Relaxed crystal structures

Sn2SiO6 (P6322), relaxed in r2SCAN+rVV10:
{"group": "P6_322", "cell": {"a": 4.9, "c": 9.185}, "sites": [["Sn", "2a", 0, 0, 0], ["Sn", "2c", "1/3", "2/3", 0.25], ["Si", "2d", "1/3", "2/3", 0.75], ["O", "12i", 0.0378, 0.3644, 0.8621]]}

Sn2SiO6 (P42/mnm), relaxed in r2SCAN+rVV10:
{"group": "P4_2/mnm", "cell": {"a": 4.561, "c": 9.047}, "sites": [["Si", "2a", 0, 0, 0], ["Sn", "4e", 0, 0, 0.3339], ["O", "4f", 0.2823, 0.2823, 0], ["O", "8j", 0.3159, 0.3159, 0.3505]]}

Sn2SiO6 (P21/c), relaxed in r2SCAN+rVV10:
{"group": "P2_1/c", "cell": {"a": 6.486, "b": 4.671, "c": 13.913, "beta": 103.43}, "sites": [["Sn", "4e", 0.4192, 0.3621, 0.837], ["Sn", "4e", 0.9173, 0.3612, 0.8363], ["Si", "4e", 0.7307, 0.834, 0.9595], ["O", "4e", 0.4988, 0.6959, 0.9261], ["O", "4e", 0.9282, 0.6975, 0.9248], ["O", "4e", 0.7064, 0.161, 0.9109], ["O", "4e", 0.2075, 0.1891, 0.9171], ["O", "4e", 0.629, 0.5155, 0.7556], ["O", "4e", 0.1304, 0.527, 0.7627]]}

Sn2SiO6 (P21), relaxed in r2SCAN+rVV10:
{"group": "P2_1", "cell": {"a": 6.434, "b": 4.748, "c": 13.743, "beta": 90}, "sites": [["Sn", "2a", 0.3765, 0.0056, 0.7569], ["Sn", "2a", 0.8741, 0, 0.7535], ["Sn", "2a", 0.6242, 0.4945, 0.5858], ["Sn", "2a", 0.1258, 0.493, 0.5853], ["Si", "2a", 0.6274, 0.4734, 0.8753], ["Si", "2a", 0.1184, 0.8456, 0.9644], ["O", "2a", 0.4106, 0.335, 0.8447], ["O", "2a", 0.8395, 0.3395, 0.8336], ["O", "2a", 0.6254, 0.8006, 0.8298], ["O", "2a", 0.1257, 0.862, 0.8435], ["O", "2a", 0.6226, 0.1492, 0.6747], ["O", "2a", 0.1268, 0.1629, 0.6826], ["O", "2a", 0.3724, 0.6705, 0.6601], ["O", "2a", 0.8776, 0.6717, 0.658], ["O", "2a", 0.3747, 0.315, 0.5138], ["O", "2a", 0.8753, 0.3153, 0.5143], ["O", "2a", 0.6632, 0.4647, -0.0065], ["O", "2a", 0.0797, 0.5246, -0.0018]]}

Sn2SiO6 (P21), relaxed in r2SCAN+rVV10:
{"group": "P2_1", "cell": {"a": 6.416, "b": 4.779, "c": 27.847, "beta": 90.13}, "sites": [["Sn", "2a", 0.3788, 0.0056, 0.7954], ["Sn", "2a", 0.8776, 0.0001, 0.794], ["Sn", "2a", 0.6262, 0.4939, 0.7113], ["Sn", "2a", 0.1278, 0.4923, 0.711], ["Sn", "2a", 0.3761, 0.9955, 0.6267], ["Sn", "2a", 0.8763, 0.9954, 0.6269], ["Sn", "2a", 0.6254, 0.4948, 0.5423], ["Sn", "2a", 0.1254, 0.4948, 0.5423], ["Si", "2a", 0.6305, 0.4757, 0.8524], ["Si", "2a", 0.1199, 0.8545, 0.9004], ["Si", "2a", 0.8784, 0.359, 0.9337], ["Si", "2a", 0.377, 0.9807, 0.9834], ["O", "2a", 0.4133, 0.3333, 0.8385], ["O", "2a", 0.8435, 0.3403, 0.8326], ["O", "2a", 0.6279, 0.8007, 0.8302], ["O", "2a", 0.1312, 0.8708, 0.8405], ["O", "2a", 0.6251, 0.1489, 0.7547], ["O", "2a", 0.1292, 0.1605, 0.7587], ["O", "2a", 0.3741, 0.6706, 0.748], ["O", "2a", 0.8806, 0.673, 0.7468], ["O", "2a", 0.376, 0.3147, 0.676], ["O", "2a", 0.8773, 0.3127, 0.6766], ["O", "2a", 0.6263, 0.807, 0.6609], ["O", "2a", 0.1268, 0.8094, 0.6611], ["O", "2a", 0.6261, 0.1831, 0.593], ["O", "2a", 0.1257, 0.1829, 0.5929], ["O", "2a", 0.3757, 0.6843, 0.5759], ["O", "2a", 0.8758, 0.6843, 0.576], ["O", "2a", 0.3752, 0.305, 0.5087], ["O", "2a", 0.875, 0.3052, 0.5087], ["O", "2a", 0.665, 0.482, 0.9101], ["O", "2a", 0.0792, 0.5371, 0.9172], ["O", "2a", 0.9229, 0.038, 0.9183], ["O", "2a", 0.3348, 0.9569, 0.9256], ["O", "2a", 0.8371, 0.3781, 0.9909], ["O", "2a", 0.4254, 0.2995, 0.9988]]}

Sn2SiO6 (P4222), relaxed in r2SCAN+rVV10:
{"group": "P4_222", "cell": {"a": 6.573, "c": 10.11}, "sites": [["Sn", "2a", 0, 0, 0], ["Sn", "2d", 0, 0.5, 0.5], ["Sn", "4m", 0.2458, 0.5, 0], ["Si", "4n", 0.246, 0.246, 0.25], ["O", "8p", 0.2384, 0.0512, 0.1366], ["O", "8p", 0.2239, 0.4708, 0.1913], ["O", "4l", 0.2988, 0, 0.5], ["O", "4k", 0.3001, 0.5, 0.5]]}

Sn2GeO6 (P4222), relaxed in r2SCAN+rVV10:
{"group": "P4_222", "cell": {"a": 6.591, "c": 10.426}, "sites": [["Sn", "2a", 0, 0, 0], ["Sn", "2d", 0, 0.5, 0.5], ["Sn", "4m", 0.2462, 0.5, 0], ["Ge", "4n", 0.2466, 0.2466, 0.25], ["O", "8p", 0.2417, 0.0392, 0.131], ["O", "8p", 0.2255, 0.4867, 0.1875], ["O", "4l", 0.2986, 0, 0.5], ["O", "4k", 0.3006, 0.5, 0.5]]}

Sn2GeO6 (Pnnm), relaxed in r2SCAN+rVV10:
{"group": "Pnnm", "cell": {"a": 4.621, "b": 13.902, "c": 3.1}, "sites": [["Sn", "4g", 0.009, 0.3383, 0], ["Ge", "2a", 0, 0, 0], ["O", "4g", 0.2825, 0.9049, 0], ["O", "4g", 0.3136, 0.5597, 0], ["O", "4g", 0.3158, 0.2306, 0]]}

Sn2SiO6 (Pnnm), relaxed in r2SCAN+rVV10:
{"group": "Pnnm", "cell": {"a": 4.543, "b": 13.725, "c": 3.039}, "sites": [["Sn", "4g", 0.0149, 0.3414, 0], ["Si", "2a", 0, 0, 0], ["O", "4g", 0.2656, 0.9093, 0], ["O", "4g", 0.317, 0.5569, 0], ["O", "4g", 0.3228, 0.2305, 0]]}

Sn2SiO6 (Pnma), relaxed in r2SCAN+rVV10:
{"group": "Pbnm", "cell": {"a": 4.824, "b": 9.451, "c": 9.186}, "sites": [["Sn", "8d", 0.8958, 0.1458, 0.0766], ["Si", "4c", 0.3953, 0.9483, 0.25], ["O", "4c", 0.7049, 0.0249, 0.25], ["O", "4c", 0.4521, 0.7753, 0.25], ["O", "8d", 0.2173, 0.9958, 0.1032], ["O", "8d", 0.9552, 0.7428, 0.0807]]}

Sn4SiO10 (P21), relaxed in r2SCAN+rVV10:
{"group": "P2_1", "cell": {"a": 6.417, "b": 4.752, "c": 23.208, "beta": 89.99}, "sites": [["Sn", "2a", 0.3764, 0.0056, 0.856], ["Sn", "2a", 0.8738, 0.0001, 0.8539], ["Sn", "2a", 0.624, 0.494, 0.7544], ["Sn", "2a", 0.1258, 0.4926, 0.7543], ["Sn", "2a", 0.3748, 0.9957, 0.6526], ["Sn", "2a", 0.875, 0.9956, 0.6528], ["Sn", "2a", 0.625, 0.495, 0.5509], ["Sn", "2a", 0.1249, 0.4949, 0.5509], ["Si", "2a", 0.6272, 0.4736, 0.9261], ["Si", "2a", 0.1184, 0.8459, 0.9789], ["O", "2a", 0.41, 0.3353, 0.9079], ["O", "2a", 0.8396, 0.3398, 0.9013], ["O", "2a", 0.6253, 0.8007, 0.8992], ["O", "2a", 0.1255, 0.8617, 0.9073], ["O", "2a", 0.6224, 0.1489, 0.8072], ["O", "2a", 0.1267, 0.1627, 0.8119], ["O", "2a", 0.3724, 0.6714, 0.7985], ["O", "2a", 0.8773, 0.673, 0.797], ["O", "2a", 0.3743, 0.3138, 0.7123], ["O", "2a", 0.8755, 0.3116, 0.713], ["O", "2a", 0.6247, 0.8065, 0.6936], ["O", "2a", 0.1252, 0.8086, 0.6939], ["O", "2a", 0.6251, 0.1844, 0.6123], ["O", "2a", 0.1248, 0.1841, 0.6121], ["O", "2a", 0.3749, 0.6855, 0.5912], ["O", "2a", 0.875, 0.6855, 0.5913], ["O", "2a", 0.3751, 0.304, 0.5107], ["O", "2a", 0.8749, 0.3041, 0.5107], ["O", "2a", 0.6628, 0.4651, 0.9961], ["O", "2a", 0.08, 0.5252, 0.9989]]}

Sn2SiO6 (P21212), relaxed in r2SCAN+rVV10:
{"group": "P2_12_12", "cell": {"a": 4.553, "b": 4.68, "c": 17.622}, "sites": [["Sn", "2a", 0, 0, 0.048], ["Sn", "2a", 0, 0, 0.235], ["Sn", "2a", 0, 0, 0.8637], ["Sn", "2b", 0, 0.5, 0.4484], ["Si", "2a", 0, 0, 0.6971], ["Si", "2b", 0, 0.5, 0.6168], ["O", "4c", 0.212, 0.1756, 0.9549], ["O", "4c", 0.2136, 0.1704, 0.1403], ["O", "4c", 0.2142, 0.1849, 0.6271], ["O", "4c", 0.2163, 0.6853, 0.6875], ["O", "4c", 0.2185, 0.1528, 0.7694], ["O", "4c", 0.2192, 0.6482, 0.5445]]}

Sn2SiO6 (P21212), relaxed in r2SCAN:
{"group": "P2_12_12", "cell": {"a": 4.569, "b": 4.689, "c": 17.645}, "sites": [["Sn", "2a", 0, 0, 0.048], ["Sn", "2a", 0, 0, 0.2351], ["Sn", "2a", 0, 0, 0.8636], ["Sn", "2b", 0, 0.5, 0.4484], ["Si", "2a", 0, 0, 0.6971], ["Si", "2b", 0, 0.5, 0.6168], ["O", "4c", 0.2099, 0.1774, 0.9549], ["O", "4c", 0.212, 0.1719, 0.1403], ["O", "4c", 0.2137, 0.1849, 0.627], ["O", "4c", 0.2159, 0.6853, 0.6875], ["O", "4c", 0.2174, 0.1533, 0.7693], ["O", "4c", 0.2184, 0.6484, 0.5445]]}
